Relaxed crystal structures

Ca4Y2Al7Cr2SiO24 (P1), relaxed in r2SCAN+U:
{"group": "P1", "cell": {"a": 10.398, "b": 10.424, "c": 10.414, "alpha": 109.45, "beta": 109.16, "gamma": 109.63}, "sites": [["Ca", "1a", 0, 0, 0], ["Ca", "1a", 0.0011, 0.1284, 0.3816], ["Ca", "1a", 0.2517, 0.6374, 0.1346], ["Ca", "1a", 0.502, 0.1358, 0.887], ["Ca", "1a", 0.5051, 0.5087, 0.0113], ["Ca", "1a", 0.7493, 0.253, 0.5012], ["Ca", "1a", 0.8753, 0.5098, 0.1331], ["Ca", "1a", 0.8785, 0.0033, 0.6361], ["Y", "1a", 0.255, 0.7632, 0.5122], ["Y", "1a", 0.376, 0.2501, 0.3794], ["Y", "1a", 0.3787, 0.762, 0.8812], ["Y", "1a", 0.7522, 0.6273, 0.6273], ["Al", "1a", 0.0012, 0.5088, 0.5111], ["Al", "1a", 0.0014, 0.6353, 0.8857], ["Al", "1a", 0.1242, 0.88, 0.2537], ["Al", "1a", 0.1303, 0.8843, 0.7582], ["Al", "1a", 0.2532, 0.1279, 0.6268], ["Al", "1a", 0.2538, 0.2523, 0.003], ["Al", "1a", 0.3745, 0.0062, 0.1301], ["Al", "1a", 0.3777, 0.5092, 0.6306], ["Al", "1a", 0.4981, 0.0043, 0.5042], ["Al", "1a", 0.5041, 0.6306, 0.3836], ["Al", "1a", 0.6267, 0.3799, 0.2568], ["Al", "1a", 0.6265, 0.884, 0.7577], ["Al", "1a", 0.7454, 0.1314, 0.1297], ["Al", "1a", 0.874, 0.2512, 0.8815], ["Cr", "1a", 0.1233, 0.3785, 0.2524], ["Cr", "1a", 0.1258, 0.3794, 0.7579], ["Cr", "1a", 0.6262, 0.379, 0.7564], ["Cr", "1a", 0.6275, 0.882, 0.2609], ["Si", "1a", 0.7522, 0.7569, 0.0064], ["Si", "1a", 0.8779, 0.7554, 0.3843], ["O", "1a", 0.004, 0.7758, 0.8269], ["O", "1a", 0.0176, 0.3682, 0.5668], ["O", "1a", 0.0225, 0.7697, 0.3467], ["O", "1a", 0.028, 0.3931, 0.0786], ["O", "1a", 0.0453, 0.6858, 0.0779], ["O", "1a", 0.0533, 0.4994, 0.3615], ["O", "1a", 0.1122, 0.061, 0.8534], ["O", "1a", 0.1176, 0.1933, 0.6476], ["O", "1a", 0.1418, 0.5768, 0.8677], ["O", "1a", 0.1488, 0.7022, 0.6587], ["O", "1a", 0.2057, 0.0793, 0.4327], ["O", "1a", 0.2098, 0.2708, 0.1598], ["O", "1a", 0.2248, 0.9985, 0.1767], ["O", "1a", 0.229, 0.3655, 0.4341], ["O", "1a", 0.2346, 0.3933, 0.9455], ["O", "1a", 0.244, 0.9788, 0.672], ["O", "1a", 0.3018, 0.8633, 0.359], ["O", "1a", 0.3052, 0.5756, 0.339], ["O", "1a", 0.3205, 0.9561, 0.935], ["O", "1a", 0.3227, 0.5009, 0.7733], ["O", "1a", 0.4256, 0.7021, 0.6743], ["O", "1a", 0.43, 0.863, 0.136], ["O", "1a", 0.4475, 0.2875, 0.7692], ["O", "1a", 0.4499, 0.3074, 0.0639], ["O", "1a", 0.51, 0.9581, 0.6529], ["O", "1a", 0.5117, 0.6857, 0.2409], ["O", "1a", 0.5238, 0.1999, 0.2725], ["O", "1a", 0.5267, 0.4616, 0.6353], ["O", "1a", 0.5417, 0.1988, 0.5542], ["O", "1a", 0.543, 0.4769, 0.3747], ["O", "1a", 0.6067, 0.9767, 0.9377], ["O", "1a", 0.6182, 0.7687, 0.0559], ["O", "1a", 0.6407, 0.9914, 0.4489], ["O", "1a", 0.6448, 0.7758, 0.5803], ["O", "1a", 0.7126, 0.2878, 0.1468], ["O", "1a", 0.7115, 0.5755, 0.958], ["O", "1a", 0.7292, 0.3057, 0.8711], ["O", "1a", 0.7344, 0.5761, 0.2554], ["O", "1a", 0.7353, 0.7894, 0.8597], ["O", "1a", 0.744, 0.0727, 0.2712], ["O", "1a", 0.8048, 0.4818, 0.7406], ["O", "1a", 0.8078, 0.465, 0.459], ["O", "1a", 0.822, 0.0603, 0.8415], ["O", "1a", 0.8301, 0.8888, 0.3751], ["O", "1a", 0.9286, 0.7922, 0.5653], ["O", "1a", 0.9317, 0.8871, 0.1487], ["O", "1a", 0.9344, 0.2697, 0.7442], ["O", "1a", 0.9497, 0.1964, 0.1807]]}

ZnCr3(SO4)6 (R3), relaxed in r2SCAN+U:
{"group": "R3", "cell": {"a": 8.155, "c": 22.097}, "sites": [["Zn", "3a", 0, 0, -0.0019], ["Cr", "3a", 0, 0, 0.2072], ["Cr", "3a", 0, 0, 0.4946], ["Cr", "3a", 0, 0, 0.7007], ["S", "9b", 0.0009, 0.7098, 0.1006], ["S", "9b", 0.0529, 0.3779, 0.2681], ["O", "9b", 0.047, 0.8315, 0.4438], ["O", "9b", 0.0854, 0.8602, 0.7505], ["O", "9b", 0.0869, 0.8526, 0.0536], ["O", "9b", 0.1421, 0.6874, 0.825], ["O", "9b", 0.1478, 0.4611, 0.2101], ["O", "9b", 0.1619, 0.4669, 0.9302], ["O", "9b", 0.1853, 0.4255, 0.6138], ["O", "9b", 0.1992, 0.4441, 0.317]]}

ZnCr3(SO4)6 (R3), relaxed in HSE06:
{"group": "R3", "cell": {"a": 8.2, "c": 21.996}, "sites": [["Zn", "3a", 0, 0, -0.0027], ["Cr", "3a", 0, 0, 0.2068], ["Cr", "3a", 0, 0, 0.4947], ["Cr", "3a", 0, 0, 0.7013], ["S", "9b", -0.0026, 0.7061, 0.1006], ["S", "9b", 0.0559, 0.3782, 0.2678], ["O", "9b", 0.0456, 0.8277, 0.4443], ["O", "9b", 0.0802, 0.8627, 0.7502], ["O", "9b", 0.0768, 0.8442, 0.0526], ["O", "9b", 0.1472, 0.6963, 0.8239], ["O", "9b", 0.1494, 0.4612, 0.2102], ["O", "9b", 0.158, 0.475, 0.9312], ["O", "9b", 0.1789, 0.4249, 0.6132], ["O", "9b", 0.2012, 0.451, 0.3175]]}

TlCrTeO6 (P-31c), relaxed in r2SCAN+U:
{"group": "P-31c", "cell": {"a": 5.152, "c": 9.437}, "sites": [["Tl", "2b", 0, 0, 0], ["Cr", "2c", "1/3", "2/3", 0.25], ["Te", "2d", "2/3", "1/3", 0.25], ["O", "12i", 0.0069, 0.3678, 0.638]]}

CrTiO4(SO4) (P1), relaxed in r2SCAN+U:
{"group": "P1", "cell": {"a": 8.594, "b": 8.626, "c": 8.859, "alpha": 116.49, "beta": 91.42, "gamma": 119.37}, "sites": [["Cr", "1a", 0, 0, 0], ["Cr", "1a", 0.0629, 0.5919, 0.4984], ["Cr", "1a", 0.7594, 0.001, 0.478], ["Ti", "1a", 0.1671, 0.0873, 0.667], ["Ti", "1a", 0.3738, 0.4868, 0.3027], ["Ti", "1a", 0.8641, 0.4958, 0.8245], ["S", "1a", 0.238, 0.5326, 0.9769], ["S", "1a", 0.4898, 0.3013, 0.5011], ["S", "1a", 0.5385, 0.2889, -0.0093], ["O", "1a", 0.0041, 0.5704, 0.6695], ["O", "1a", 0.052, 0.9913, 0.8191], ["O", "1a", 0.0922, 0.5815, 0.9779], ["O", "1a", 0.1657, 0.8398, 0.55], ["O", "1a", 0.195, 0.1837, 0.1742], ["O", "1a", 0.1596, 0.3366, 0.7999], ["O", "1a", 0.2133, 0.5221, 0.4418], ["O", "1a", 0.2282, 0.475, 0.1149], ["O", "1a", 0.302, 0.1974, 0.5277], ["O", "1a", 0.4087, 0.2488, 0.8418], ["O", "1a", 0.42, 0.6983, 0.0068], ["O", "1a", 0.5119, 0.155, 0.3613], ["O", "1a", 0.5012, 0.4647, 0.4714], ["O", "1a", 0.4894, 0.1037, -0.0141], ["O", "1a", 0.5408, 0.4487, 0.1577], ["O", "1a", 0.5481, 0.7805, 0.4158], ["O", "1a", 0.6365, 0.4247, 0.6758], ["O", "1a", 0.7295, 0.401, 0.9729], ["O", "1a", 0.7825, 0.0492, 0.3279], ["O", "1a", 0.7908, 0.2041, 0.6609], ["O", "1a", 0.8504, 0.0529, 0.0241], ["O", "1a", 0.8828, 0.4533, 0.3377], ["O", "1a", 0.9137, 0.7635, 0.9726], ["O", "1a", 0.927, 0.9636, 0.5155]]}

CrTiO4(SO4) (P3), relaxed in r2SCAN+U:
{"group": "P3", "cell": {"a": 5.11, "c": 6.584}, "sites": [["Ti", "1a", 0, 0, 0], ["Cr", "1b", "1/3", "2/3", 0.261], ["S", "1c", "2/3", "1/3", 0.7485], ["O", "1b", "1/3", "2/3", 0.4973], ["O", "1c", "2/3", "1/3", 0.5327], ["O", "3d", 0.073, 0.3307, 0.1722], ["O", "3d", 0.3631, 0.2532, 0.8331]]}
